Relaxed point defects in ScSbTe3 (Pnma)

Each is one defect in a periodic cell, named by the atoms that it adds and removes. Nearby atoms may have rearranged, and its site needn't be the most stable one. Unless it was free, the lattice is the bulk crystal's, which may come from another functional.

Sc in place of one Te atom (Sb12Sc13Te35, charge -3, atomic moments summing to 1.1 μB), relaxed in r2SCAN+rVV10:
60
Lattice="10.5397 0 0 0 12.5596 0 0 0 14.7085" pbc="T T T"
Sc 1.888 0.93 0.26
Sc 1.689 5.222 0.506
Te 7.175 5.227 0.467
Sc 1.809 9.422 0.523
Te 7.123 9.402 0.518
Te 7.191 1.022 0.578
Te 0.179 2.99 1.597
Te 0.138 11.539 1.627
Te 0.093 7.314 1.681
Sb 4.674 3.038 2.325
Sb 4.641 7.382 2.313
Sb 3.506 0.579 2.82
Te 3.049 9.469 3.124
Te 2.938 5.188 3.162
Sc 0.86 1.04 3.611
Te 8.444 5.168 4.22
Te 8.454 9.442 4.251
Te 8.516 1.033 4.4
Sb 10.184 7.314 5.032
Sb 10.261 3.242 5.379
Sb 10.286 11.384 5.393
Te 5.489 11.507 5.539
Te 5.454 3.076 5.551
Te 5.429 7.304 5.554
Te 1.89 1.023 6.648
Sc 6.983 5.189 6.813
Te 1.791 9.377 6.845
Sc 6.968 9.432 6.835
Sc 6.955 0.992 6.949
Te 1.782 5.207 6.904
Te 8.907 7.301 7.691
Sc 3.731 3.131 7.814
Sc 3.746 7.3 7.845
Sc 3.76 11.457 7.775
Te 8.715 3.119 8.078
Te 8.727 11.489 8.11
Te 5.153 1.021 9.145
Te 5.257 5.216 9.088
Te 5.243 9.387 9.114
Sb 0.422 1.011 9.371
Sb 0.461 5.201 9.527
Sb 0.479 9.392 9.474
Te 2.234 3.098 10.337
Te 2.232 11.513 10.289
Te 2.27 7.31 10.39
Te 7.395 3.073 11.604
Te 7.519 7.309 11.554
Te 7.351 11.486 11.618
Sb 5.849 5.211 12.67
Sb 5.749 9.377 12.744
Te 10.506 1.007 12.766
Sb 5.693 0.955 12.888
Te 0.026 5.197 12.9
Te 0.039 9.424 12.9
Te 3.596 11.409 13.996
Sc 8.937 3.072 14.053
Sc 8.962 7.338 14.088
Sc 8.941 11.499 14.062
Te 3.639 3.184 14.241
Te 3.587 7.284 14.279

Sc in place of one Te atom (Sb12Sc13Te35, charge +2, atomic moments summing to 0.6 μB), relaxed in r2SCAN+rVV10:
60
Lattice="10.5397 0 0 0 12.5596 0 0 0 14.7085" pbc="T T T"
Te 7.082 1.053 0.486
Sc 1.618 5.249 0.494
Te 7.11 5.283 0.536
Sc 1.621 9.402 0.512
Te 7.089 9.379 0.545
Sc 1.893 1.085 0.711
Te 0.153 3.085 1.804
Te 0.073 7.326 1.764
Te 0.189 11.585 1.808
Sb 4.522 3.02 2.07
Sb 4.754 7.296 2.125
Sb 4.591 11.6 2.067
Te 2.982 5.22 3.063
Te 3.042 9.422 3.065
Te 8.291 1.054 4.198
Te 8.232 5.25 4.21
Te 8.268 9.412 4.194
Sc 3.766 1.049 4.341
Sb 9.981 3.19 5.193
Sb 9.991 7.343 5.194
Sb 10.01 11.509 5.176
Te 5.28 3.128 5.464
Te 5.285 7.321 5.511
Te 5.286 11.517 5.463
Te 1.849 1.047 6.412
Sc 6.934 1.037 6.816
Te 1.677 5.214 6.849
Sc 6.854 5.266 6.808
Te 1.661 9.43 6.845
Sc 6.865 9.374 6.793
Sc 3.575 3.088 7.803
Te 8.708 3.15 7.781
Sc 3.599 7.33 7.812
Te 8.725 7.322 7.801
Te 8.716 11.492 7.757
Sc 3.575 11.566 7.792
Te 5.171 1.045 9.068
Te 5.109 5.182 9.075
Te 5.121 9.481 9.062
Sb 0.435 5.228 9.454
Sb 0.431 9.423 9.455
Sb 0.267 1.033 10.345
Te 2.202 3.126 10.409
Te 2.184 7.334 10.389
Te 2.217 11.515 10.404
Te 7.545 3.124 11.626
Te 7.49 7.334 11.571
Te 7.55 11.513 11.634
Sb 5.82 1.034 12.627
Sb 5.853 5.23 12.685
Sb 5.841 9.416 12.689
Te 10.5 5.213 12.889
Te 10.52 9.446 12.906
Te 0.049 1.043 13.175
Te 3.504 3.14 14.13
Sc 8.958 7.327 14.136
Sc 8.92 3.226 14.23
Te 3.543 7.322 14.198
Sc 8.92 11.427 14.248
Te 3.511 11.527 14.167

Sc in place of one Te atom (Sb12Sc13Te35, charge +4, atomic moments summing to 0.5 μB), loosely relaxed in r2SCAN+rVV10:
60
Lattice="10.5397 0 0 0 12.5596 0 0 0 14.7085" pbc="T T T"
Te 6.93 5.209 0.376
Sc 1.418 5.267 0.449
Te 6.931 9.436 0.377
Sc 1.456 1.029 0.513
Sc 1.431 9.396 0.453
Te 7.12 1.058 0.715
Te 10.448 3.149 1.663
Te 10.443 7.324 1.707
Te 10.435 11.472 1.675
Sb 4.672 7.329 2.073
Sb 4.656 3.139 2.331
Sb 4.656 11.511 2.312
Te 2.888 5.264 3.065
Te 2.894 9.381 3.071
Te 2.86 1.037 3.165
Te 8.474 1.041 4.207
Te 8.399 5.208 4.254
Te 8.421 9.437 4.289
Sb 10.182 7.309 5.091
Sb 10.186 3.152 5.172
Sb 10.167 11.514 5.281
Te 5.542 7.324 5.516
Te 5.477 11.574 5.548
Te 5.441 3.081 5.583
Sc 7.135 1.063 6.7
Te 1.913 5.286 6.716
Sc 7.009 5.19 6.812
Te 1.882 9.369 6.751
Sc 6.987 9.481 6.805
Te 1.946 1.057 6.965
Sc 3.661 11.382 7.696
Te 8.932 3.114 7.797
Sc 3.668 3.279 7.754
Sc 3.836 7.335 7.793
Te 9.087 7.295 7.894
Te 8.886 11.534 7.872
Te 5.315 5.217 9.068
Te 5.298 9.474 9.06
Sb 0.56 5.398 9.239
Sb 0.696 9.413 9.375
Sb 0.777 1.08 9.677
Sc 5.118 0.993 10.426
Te 2.343 7.325 10.368
Te 2.779 2.94 10.506
Te 2.604 11.6 10.461
Te 7.04 2.939 11.55
Te 7.292 7.325 11.551
Te 7.049 11.656 11.562
Sb 5.544 5.278 12.592
Sb 5.532 9.357 12.602
Te 10.424 1.052 12.821
Te 10.4 5.217 12.759
Te 10.389 9.443 12.771
Sb 5.34 1.061 13.322
Sc 8.845 3.158 14.012
Sc 8.807 7.318 14.035
Sc 8.841 11.508 14.028
Te 3.396 7.315 14.195
Te 3.456 3.13 14.385
Te 3.447 11.5 14.362

Sc in place of one Te atom (Sb12Sc13Te35, charge -2, atomic moments summing to 0.6 μB), loosely relaxed in r2SCAN+rVV10:
60
Lattice="10.5397 0 0 0 12.5596 0 0 0 14.7085" pbc="T T T"
Sc 1.878 0.932 0.284
Sc 1.708 5.233 0.493
Te 7.175 5.227 0.477
Sc 1.828 9.428 0.542
Te 7.117 9.405 0.506
Te 7.168 1.02 0.572
Te 0.189 3.019 1.612
Te 0.106 7.312 1.684
Te 0.132 11.534 1.705
Sb 4.682 3.039 2.306
Sb 4.647 7.39 2.304
Sb 3.473 0.601 2.871
Te 2.958 5.187 3.143
Te 3.042 9.456 3.15
Sc 0.82 1.116 3.622
Te 8.425 5.179 4.217
Te 8.391 9.378 4.23
Te 8.472 1.055 4.348
Sb 10.193 7.285 5.04
Sb 10.233 3.272 5.4
Sb 10.144 11.313 5.377
Te 5.437 3.102 5.536
Te 5.477 11.49 5.531
Te 5.395 7.27 5.554
Te 1.935 1.027 6.596
Sc 6.988 5.186 6.825
Sc 6.912 9.374 6.812
Sc 6.918 1.03 6.887
Te 1.781 5.203 6.898
Te 1.756 9.39 6.89
Te 8.906 7.3 7.699
Sc 3.74 3.132 7.821
Sc 3.767 11.454 7.78
Sc 3.731 7.297 7.858
Te 8.826 11.48 7.889
Te 8.7 3.105 8.09
Te 5.191 1.013 9.132
Te 5.25 5.222 9.095
Te 5.258 9.383 9.112
Sb 0.524 1.032 9.298
Sb 0.453 5.193 9.521
Sb 0.505 9.389 9.548
Te 2.252 3.099 10.347
Te 2.272 11.525 10.31
Te 2.269 7.3 10.409
Te 7.406 3.074 11.607
Te 7.52 7.307 11.563
Te 7.403 11.489 11.622
Sb 5.857 5.208 12.68
Sb 5.761 9.381 12.728
Te 10.518 1.001 12.804
Sb 5.705 0.964 12.859
Te 0.024 5.19 12.901
Te 0.05 9.436 12.93
Te 3.606 11.429 14.043
Sc 8.938 3.064 14.07
Sc 8.966 7.335 14.098
Sc 8.952 11.508 14.097
Te 3.638 3.161 14.24
Te 3.597 7.3 14.274

Sc in place of one Te atom (Sb12Sc13Te35, charge -4, atomic moments summing to 0.6 μB), loosely relaxed in r2SCAN+rVV10:
60
Lattice="10.5397 0 0 0 12.5596 0 0 0 14.7085" pbc="T T T"
Sc 1.875 0.922 0.251
Sc 1.666 5.221 0.505
Te 7.195 5.222 0.506
Sc 1.778 9.422 0.527
Te 7.135 9.415 0.502
Te 7.232 1.029 0.615
Te 0.182 2.982 1.551
Te 0.115 11.539 1.617
Te 0.089 7.313 1.696
Sb 4.626 7.378 2.315
Sb 4.655 3.014 2.364
Sb 3.546 0.503 2.77
Te 3.027 9.474 3.131
Te 2.919 5.194 3.173
Sc 0.913 1.061 3.572
Te 8.47 9.453 4.243
Te 8.503 5.117 4.262
Te 8.598 1.066 4.433
Sb 10.184 7.295 5.032
Sb 10.459 3.204 5.37
Sb 10.333 11.402 5.352
Te 5.456 7.29 5.546
Te 5.491 11.538 5.541
Te 5.464 3.073 5.554
Te 1.86 1.052 6.66
Te 1.82 5.215 6.843
Sc 7.012 5.155 6.847
Sc 6.963 9.451 6.812
Te 1.809 9.391 6.853
Sc 6.971 1.021 6.978
Te 8.908 7.31 7.686
Sc 3.728 3.134 7.813
Sc 3.756 7.305 7.831
Sc 3.761 11.479 7.775
Te 8.727 11.484 8.069
Te 8.648 3.13 8.221
Te 5.232 5.223 9.097
Te 5.244 9.394 9.102
Te 5.135 1.033 9.159
Sb 0.335 1.039 9.391
Sb 0.392 5.174 9.423
Sb 0.483 9.394 9.467
Te 2.18 3.106 10.314
Te 2.205 11.538 10.264
Te 2.241 7.291 10.357
Te 7.326 3.068 11.618
Te 7.507 7.289 11.564
Te 7.334 11.497 11.624
Te 10.511 1.004 12.747
Sb 5.83 5.205 12.738
Sb 5.751 9.368 12.733
Te 0.029 5.199 12.88
Te 0.044 9.42 12.89
Sb 5.702 0.961 12.959
Sc 8.935 3.073 14.021
Te 3.563 11.382 13.986
Sc 8.948 11.504 14.045
Sc 8.97 7.333 14.086
Te 3.633 3.179 14.267
Te 3.563 7.29 14.288

Sb in place of one Te atom (Sb13Sc12Te35, charge -1), relaxed in r2SCAN+rVV10:
60
Lattice="10.5397 0 0 0 12.5596 0 0 0 14.7085" pbc="T T T"
Sc 1.649 1.04 0.517
Te 7.065 1.054 0.514
Sc 1.607 5.226 0.514
Te 7.055 5.249 0.454
Sc 1.608 9.419 0.51
Te 7.066 9.412 0.472
Te 0.051 3.157 1.771
Te 0.05 7.322 1.753
Te 0.056 11.477 1.772
Sb 4.784 7.333 2.151
Sb 4.617 3.05 2.277
Sb 4.623 11.62 2.289
Te 2.997 5.258 3.122
Te 3.002 9.391 3.117
Sb 2.778 1.05 3.21
Te 8.331 1.049 4.257
Te 8.325 5.237 4.253
Te 8.33 9.42 4.256
Sb 10.095 3.152 5.17
Sb 10.08 7.335 5.208
Sb 10.099 11.524 5.171
Te 5.357 3.132 5.565
Te 5.355 7.326 5.552
Te 5.353 11.512 5.57
Te 1.772 1.047 6.82
Sc 6.889 1.046 6.836
Sc 6.892 5.231 6.822
Sc 6.89 9.423 6.825
Te 1.751 5.234 6.888
Te 1.749 9.42 6.89
Te 8.82 3.139 7.789
Te 8.805 7.328 7.802
Te 8.821 11.513 7.788
Sc 3.668 3.142 7.865
Sc 3.676 7.33 7.856
Sc 3.666 11.517 7.869
Te 5.205 1.052 9.134
Te 5.214 5.238 9.119
Te 5.214 9.427 9.123
Sb 0.481 1.043 9.408
Sb 0.482 5.227 9.498
Sb 0.48 9.418 9.503
Te 2.226 3.13 10.42
Te 2.247 7.328 10.425
Te 2.224 11.529 10.423
Te 7.474 3.137 11.611
Te 7.479 7.325 11.579
Te 7.48 11.517 11.616
Sb 5.763 5.225 12.615
Sb 5.776 9.409 12.635
Sb 5.774 1.038 12.675
Te 10.475 1.062 12.921
Te 10.511 5.237 12.903
Te 10.507 9.436 12.899
Sc 8.934 7.33 14.146
Sc 8.943 3.137 14.172
Sc 8.945 11.537 14.17
Te 3.524 3.138 14.267
Te 3.533 7.327 14.26
Te 3.532 11.513 14.273
